Relaxed crystal structures

TlMnWCl6 (P-6), relaxed in r2SCAN+U:
{"group": "P-6", "cell": {"a": 7.092, "c": 11.8}, "sites": [["Tl", "2g", 0, 0, 0.3033], ["W", "2h", "1/3", "2/3", 0.1295], ["Mn", "2i", "2/3", "1/3", 0.3669], ["Cl", "3j", 0.6446, 0.8785, 0], ["Cl", "3k", 0.3529, 0.2373, 0.5], ["Cl", "6l", 0.5572, 0.5639, 0.2456]]}

Tl2CuMnCl6 (P4/mnc), relaxed in r2SCAN+U:
{"group": "P4/mnc", "cell": {"a": 6.769, "c": 10.656}, "sites": [["Tl", "4d", 0, 0.5, 0.25], ["Cu", "2a", 0, 0, 0], ["Mn", "2b", 0, 0, 0.5], ["Cl", "4e", 0, 0, 0.272], ["Cl", "8h", 0.1957, 0.2788, 0]]}

Tl2CuMnCl6 (Cmcm), relaxed in r2SCAN+U:
{"group": "Cmcm", "cell": {"a": 10.001, "b": 9.684, "c": 9.866}, "sites": [["Tl", "8g", 0.2498, 0.2516, 0.25], ["Mn", "4a", 0, 0, 0], ["Cu", "4b", 0, 0.5, 0], ["Cl", "4c", 0, 0.015, 0.25], ["Cl", "4c", 0, 0.4844, 0.25], ["Cl", "8f", 0, 0.2595, 0.9849], ["Cl", "8e", 0.2451, 0, 0]]}

Tl2NiMnCl6 (P4/mbm), relaxed in r2SCAN+U:
{"group": "P4/mbm", "cell": {"a": 6.924, "c": 9.98}, "sites": [["Tl", "4f", 0, 0.5, 0.2334], ["Ni", "2a", 0, 0, 0], ["Mn", "2b", 0, 0, 0.5], ["Cl", "4e", 0, 0, 0.2404], ["Cl", "4g", 0.2485, 0.7485, 0], ["Cl", "4h", 0.3011, 0.8011, 0.5]]}

Tl2MnPdCl6 (P4/mbm), relaxed in r2SCAN+U:
{"group": "P4/mbm", "cell": {"a": 7.004, "c": 10.053}, "sites": [["Tl", "4f", 0, 0.5, 0.2643], ["Mn", "2a", 0, 0, 0], ["Pd", "2b", 0, 0, 0.5], ["Cl", "4e", 0, 0, 0.2516], ["Cl", "4g", 0.2, 0.7, 0], ["Cl", "4h", 0.2517, 0.7517, 0.5]]}

Tl2MnPdCl6 (R32), relaxed in r2SCAN+U:
{"group": "R32", "cell": {"a": 7.066, "c": 34.313}, "sites": [["Tl", "3a", 0, 0, 0], ["Tl", "3b", 0, 0, 0.5], ["Tl", "6c", 0, 0, 0.2484], ["Pd", "6c", 0, 0, 0.126], ["Mn", "6c", 0, 0, 0.3755], ["Cl", "9d", 0.5347, 0, 0], ["Cl", "9e", 0.5272, 0, 0.5], ["Cl", "18f", 0.4661, -0.0008, 0.2496]]}

Tl2MnPdCl6 (C2), relaxed in r2SCAN+U:
{"group": "C2", "cell": {"a": 12.268, "b": 7.008, "c": 12.256, "beta": 110.28}, "sites": [["Tl", "2a", 0, 0.5, 0], ["Tl", "2b", 0, -0.006, 0.5], ["Tl", "4c", 0.7505, 0.4969, 0.2563], ["Mn", "4c", 0.8746, -0.0024, 0.1261], ["Pd", "4c", 0.625, -0.0036, 0.3776], ["Cl", "2a", 0, -0.0016, 0], ["Cl", "2b", 0, 0.4944, 0.5], ["Cl", "4c", 0.7486, -0.0018, 0.2499], ["Cl", "4c", 0.0153, 0.2132, 0.2675], ["Cl", "4c", 0.9826, 0.7155, 0.2356], ["Cl", "4c", 0.7329, 0.7851, 0.9817], ["Cl", "4c", 0.7366, 0.2698, 0.4882]]}
